Relaxed surfaces of HgSn6As18 (R-3m)

Miller indices refer to the conventional cell with roughly a = 7.8 Å, c = 37.7 Å. A slab's termination, or an adsorbate's site, needn't be the most stable one. Unless it was free, the lattice is the bulk crystal's, which may come from another functional.

A (10-12) slab (90 As, 5 Hg and 30 Sn atoms), relaxed in r2SCAN+rVV10 with the first 46 atoms held:
125
Lattice="7.7019 0 0 0 39.458 0 0 0 24.5952" pbc="T T F"
As 3.851 2.845 10.523
Sn 3.851 9.761 10.468
As 0 9.556 10.609
Sn 0 2.64 10.664
As 1.84 38.522 10.82
As 5.862 38.522 10.82
As 0 34.674 10.872
Sn 3.851 34.358 11.082
As 1.847 30.667 11.178
As 5.855 30.667 11.178
Sn 0 27.105 11.325
As 3.851 26.916 11.498
Hg 3.851 19.729 11.612
As 1.98 23.053 11.566
As 5.722 23.053 11.566
As 3.851 12.542 11.726
As 1.98 16.405 11.658
As 5.722 16.405 11.658
Sn 0 12.353 11.899
As 1.847 8.791 12.046
As 5.855 8.791 12.046
Sn 3.851 5.1 12.143
As 1.84 0.936 12.404
As 5.862 0.936 12.404
As 0 4.784 12.353
As 0 29.902 12.616
Sn 0 36.818 12.56
As 3.851 36.613 12.701
Sn 3.851 29.697 12.756
As 2.011 26.121 12.912
As 5.691 26.121 12.912
As 3.851 22.273 12.964
Sn 0 21.957 13.174
As 2.004 18.266 13.27
As 5.698 18.266 13.27
Sn 3.851 14.704 13.417
As 0 14.515 13.59
Hg 0 7.328 13.705
As 1.871 10.652 13.658
As 5.831 10.652 13.658
As 0 0.141 13.819
As 1.871 4.004 13.751
As 5.831 4.004 13.751
Sn 3.851 39.41 13.992
As 2.004 35.848 14.139
As 5.698 35.848 14.139
Sn 0.144 13.032 6.918
As 1.941 9.446 7.105
As 5.76 9.634 7.248
As 3.77 12.75 7.18
As 0.909 34.634 7.218
Sn 0.512 37.399 7.187
As 5.019 1.536 7.416
As 2.502 1.617 7.462
As 3.177 37.015 7.623
As 0.558 15.63 7.762
As 0.235 28.963 7.802
As 6.462 33.659 7.755
As 3.863 8.386 8.148
As 5.965 25.71 8.059
As 2.001 25.832 8.09
Hg 3.732 5.621 8.311
Sn 0.051 22.368 8.289
Sn 7.68 8.013 8.352
As 5.752 11.977 8.409
As 1.992 11.621 8.478
As 3.901 22.254 8.493
Sn 2.974 15.015 8.568
Hg 7.388 31.402 8.649
Sn 4.153 29.775 8.904
As 2.084 3.445 8.991
As 5.591 3.381 8.953
As 6.125 27.937 9.067
Sn 3.819 39.173 9.052
As 1.968 28.011 9.247
As 2.02 35.463 9.246
As 0.135 24.924 9.429
As 0.014 39.289 9.388
As 5.873 35.322 9.454
Sn 3.956 24.78 9.632
As 2.071 21.327 9.829
As 5.718 21.317 9.849
Sn 0.042 17.277 9.911
As 3.833 17.157 10.226
As 5.704 13.469 10.424
As 2.019 13.432 10.51
As 2.046 32.691 12.685
Sn 6.082 33.396 12.912
As 3.971 32.115 14.165
As 0.264 32.109 14.374
As 3.826 17.397 14.628
Sn 3.619 24.611 14.591
As 5.765 27.823 14.65
As 1.969 27.72 14.777
As 0.023 9.867 15.023
Sn 7.688 17.597 15.004
As 1.691 13.894 15.206
As 5.851 14.239 15.157
As 7.571 23.677 15.27
As 1.809 5.773 15.428
As 5.88 5.751 15.446
Sn 4.009 10.187 15.55
As 0.255 20.372 15.471
Sn 0.019 2.312 15.636
Sn 3.088 21.186 15.621
As 1.164 33.984 15.624
As 3.828 2.197 15.829
As 3.951 26.945 16.025
Sn 7.643 26.45 16.22
As 2.082 38.555 16.19
As 5.609 38.698 16.212
As 2.043 23.552 16.44
As 3.214 32.895 16.353
As 6.367 21.893 16.479
Hg 4.015 35.376 16.548
Sn 7.612 36.878 16.591
As 5.368 12.435 16.676
As 1.311 15.813 16.686
As 0.009 4.827 16.786
As 6.491 15.911 16.816
Sn 0.341 11.861 16.901
Sn 3.828 4.742 16.99
As 1.989 1.343 17.216
As 5.711 1.449 17.222
As 3.885 37.719 17.632

A (01-15) slab (54 As, 3 Hg and 18 Sn atoms), relaxed in r2SCAN+rVV10 with the first 30 atoms held:
75
Lattice="7.7019 0 0 3.8509 16.6373 0 0 0 28.6746" pbc="T T F"
Sn 7.702 5.354 11.495
As 3.851 5.575 11.61
As 2.004 7.204 11.601
As 5.698 7.204 11.601
Hg 3.851 9.357 12.103
As 5.698 11.511 12.604
As 9.706 11.511 12.604
As 3.851 13.14 12.595
Sn 7.702 13.361 12.71
As 3.851 0.686 13.413
As 5.862 15.701 13.384
As 9.542 15.701 13.384
Sn 7.702 0.928 13.497
As 1.871 3.284 14.161
As 5.831 3.284 14.161
As 7.702 4.884 14.184
Sn 3.851 5.219 14.362
Sn 7.702 9.039 14.805
As 3.851 9.374 14.983
As 5.722 10.974 15.007
As 9.682 10.974 15.007
Sn 3.851 13.33 15.67
As 7.702 13.572 15.754
As 5.862 15.194 15.784
As 9.542 15.194 15.784
Sn 3.851 0.897 16.458
As 7.702 1.118 16.572
As 1.847 2.747 16.564
As 5.855 2.747 16.564
Hg 7.702 4.901 17.065
As 5.873 16.034 7.717
As 9.531 16.034 7.717
As 3.851 1.002 7.872
Sn 7.702 1.177 7.997
Hg 7.702 11.481 8.389
As 1.815 3.703 8.454
As 5.887 3.703 8.454
As 7.702 5.309 8.666
Sn 3.851 5.479 8.844
As 2.008 7.971 9.252
As 5.694 7.971 9.252
As 3.851 9.567 9.39
Sn 3.851 13.493 9.888
As 7.702 13.873 10.063
As 5.81 15.426 10.088
As 9.594 15.426 10.088
Sn 7.702 9.481 10.357
Sn 3.851 1.154 10.66
As 7.702 1.402 10.766
As 1.862 3.014 10.808
As 5.84 3.014 10.808
As 1.907 7.007 17.442
As 5.795 7.007 17.442
As 7.702 8.609 17.556
Sn 3.851 8.868 17.736
As 5.716 11.239 18.323
As 9.688 11.239 18.323
As 3.851 12.849 18.367
Sn 7.702 13.114 18.499
As 3.851 0.53 19.14
Sn 3.851 4.338 19.067
As 5.847 15.548 19.085
As 9.557 15.548 19.085
Sn 7.702 0.794 19.289
As 7.702 4.659 19.737
As 1.916 6.175 19.769
As 5.786 6.175 19.769
Sn 7.702 8.705 20.34
As 3.851 8.93 20.531
As 5.681 10.535 20.671
As 9.723 10.535 20.671
Sn 3.851 13.09 21.115
As 7.702 13.254 21.269
As 5.876 14.861 21.437
As 9.528 14.861 21.437

A (01-18) slab (54 As, 3 Hg and 18 Sn atoms), relaxed in r2SCAN+rVV10 with the first 39 atoms held:
75
Lattice="7.7019 0 0 0 21.67 0 0 0 28.5391" pbc="T T F"
Sn 0 13.656 11.523
As 1.871 20.417 11.563
As 5.831 20.417 11.563
As 3.851 13.872 11.66
As 2.004 7.113 11.931
As 5.698 7.113 11.931
As 0 0.3 11.952
As 2.011 15.445 12.06
As 5.691 15.445 12.06
Sn 3.851 0.585 12.202
As 3.851 8.7 12.296
Sn 0 8.889 12.458
Sn 3.851 17.568 13.252
As 0 17.757 13.414
Sn 0 4.203 13.508
As 1.84 11.013 13.65
As 5.862 11.013 13.65
As 3.851 4.487 13.758
As 1.847 19.345 13.779
As 5.855 19.345 13.779
As 1.98 6.04 14.147
As 5.722 6.04 14.147
As 0 12.585 14.05
Sn 3.851 12.802 14.188
Hg 0 21.326 14.76
Sn 3.851 8.181 15.333
As 1.98 14.943 15.373
As 5.722 14.943 15.373
As 0 8.397 15.47
As 1.847 1.638 15.741
As 5.855 1.638 15.741
As 3.851 16.495 15.762
As 1.84 9.97 15.87
As 5.862 9.97 15.87
Sn 0 16.78 16.012
As 0 3.225 16.106
Sn 3.851 3.414 16.268
Sn 0 12.094 17.062
As 3.851 12.283 17.224
Hg 0 10.126 6.661
As 1.825 12.597 8.225
As 5.877 12.597 8.225
As 0 14.126 8.745
Sn 3.851 14.235 8.931
Sn 3.851 9.624 9.716
As 2.048 16.578 9.884
As 5.654 16.578 9.884
As 0 9.872 9.971
As 1.864 11.419 10.368
As 5.837 11.419 10.368
As 3.851 18.107 10.459
Sn 0 18.198 10.665
Hg 3.851 3.27 10.788
Sn 3.851 20.946 16.006
As 0 20.468 17.244
As 1.98 5.523 17.446
As 5.722 5.523 17.446
As 1.993 13.853 17.571
As 5.709 13.853 17.571
As 1.907 0.252 17.78
As 5.795 0.252 17.78
As 3.851 7.073 17.849
Sn 0 7.311 18.041
Sn 0 2.62 18.829
As 3.851 2.816 19.011
As 1.848 9.515 19.12
As 5.854 9.515 19.12
As 0 11.074 19.548
As 2.024 4.312 19.583
As 5.678 4.312 19.583
Sn 3.851 11.29 19.772
Sn 3.851 6.699 20.577
As 0 6.806 20.773
As 1.821 8.347 21.277
As 5.881 8.347 21.277

A (01-18) slab (90 As, 5 Hg and 30 Sn atoms), relaxed in r2SCAN+rVV10 with the first 39 atoms held:
125
Lattice="7.7019 0 0 0 21.67 0 0 0 36.1591" pbc="T T F"
Sn 3.851 8.181 15.333
As 1.98 14.943 15.373
As 5.722 14.943 15.373
As 0 8.397 15.47
As 1.847 1.638 15.741
As 5.855 1.638 15.741
As 3.851 16.495 15.762
As 1.84 9.97 15.87
As 5.862 9.97 15.87
Sn 0 16.78 16.012
As 0 3.225 16.106
Sn 3.851 3.414 16.268
Sn 0 12.094 17.062
As 3.851 12.283 17.224
Sn 3.851 20.398 17.318
As 2.011 5.538 17.46
As 5.691 5.538 17.46
As 2.004 13.87 17.589
As 5.698 13.87 17.589
As 0 20.683 17.568
As 3.851 7.111 17.86
As 1.871 0.565 17.957
As 5.831 0.565 17.957
Sn 0 7.327 17.998
Hg 3.851 15.852 18.57
Sn 0 2.706 19.143
As 1.871 9.468 19.183
As 5.831 9.468 19.183
As 3.851 2.923 19.28
As 0 11.021 19.572
As 2.004 17.833 19.551
As 5.698 17.833 19.551
As 2.011 4.495 19.68
As 5.691 4.495 19.68
Sn 3.851 11.305 19.822
As 3.851 19.421 19.916
Sn 0 19.61 20.078
Sn 3.851 6.619 20.872
As 0 6.808 21.034
Hg 0 10.125 6.606
As 1.842 12.579 8.221
As 5.86 12.579 8.221
As 0 14.108 8.684
Sn 3.851 14.237 8.964
Sn 3.851 9.616 9.793
As 2.033 16.605 9.914
As 5.668 16.605 9.914
As 0 9.828 9.954
As 1.843 11.399 10.371
As 5.859 11.399 10.371
As 3.851 18.138 10.43
Sn 0 18.27 10.674
Sn 0 13.62 11.44
Hg 3.851 2.536 11.686
As 3.851 13.836 11.689
As 1.85 20.585 11.716
As 5.852 20.585 11.716
As 1.999 7.049 11.94
As 5.703 7.049 11.94
As 1.989 15.401 12.061
As 5.713 15.401 12.061
As 0 0.43 12.21
As 3.851 8.6 12.343
Sn 0 8.801 12.433
Sn 3.851 0.129 13.147
Sn 3.851 17.538 13.182
As 0 17.703 13.398
Sn 0 4.222 13.557
As 1.815 10.954 13.623
As 5.887 10.954 13.623
As 3.851 4.544 13.816
As 1.868 19.271 13.816
As 5.834 19.271 13.816
As 0 12.551 14.005
As 1.971 6.067 14.18
As 5.731 6.067 14.18
Sn 3.851 12.715 14.218
Hg 0 21.284 14.775
Sn 0 14.927 21.184
As 1.835 0.102 21.288
As 5.867 0.102 21.288
As 1.878 8.385 21.379
As 5.824 8.385 21.379
As 3.851 15.241 21.438
As 0 1.677 21.693
Sn 3.851 1.891 21.822
As 1.967 16.78 21.802
As 5.735 16.78 21.802
Hg 0 10.402 22.31
Sn 3.851 19.025 22.92
As 2.011 4.038 22.996
As 5.691 4.038 22.996
As 0 19.182 23.125
As 1.904 12.356 23.253
As 5.798 12.356 23.253
As 3.851 5.621 23.39
As 1.812 20.776 23.529
As 5.89 20.776 23.529
Sn 0 5.833 23.6
As 0 13.878 23.769
Sn 3.851 14.091 23.948
Sn 3.851 9.341 24.211
Sn 0 1.261 24.741
As 3.851 1.455 24.794
As 0 9.53 24.826
As 1.981 16.269 25.031
As 5.721 16.269 25.031
As 2.009 3.01 25.218
As 5.693 3.01 25.218
As 1.917 10.974 25.293
As 5.784 10.974 25.293
As 3.851 17.824 25.403
Sn 0 18.048 25.643
Sn 0 13.323 26.509
As 3.851 13.535 26.685
As 1.843 20.263 26.716
As 5.859 20.263 26.716
As 0 0.146 27.201
As 2.024 15.069 27.176
As 5.678 15.069 27.176
Sn 3.851 0.377 27.318
Sn 3.851 17.451 28.117
As 0 17.552 28.363
As 1.827 19.083 28.875
As 5.875 19.083 28.875
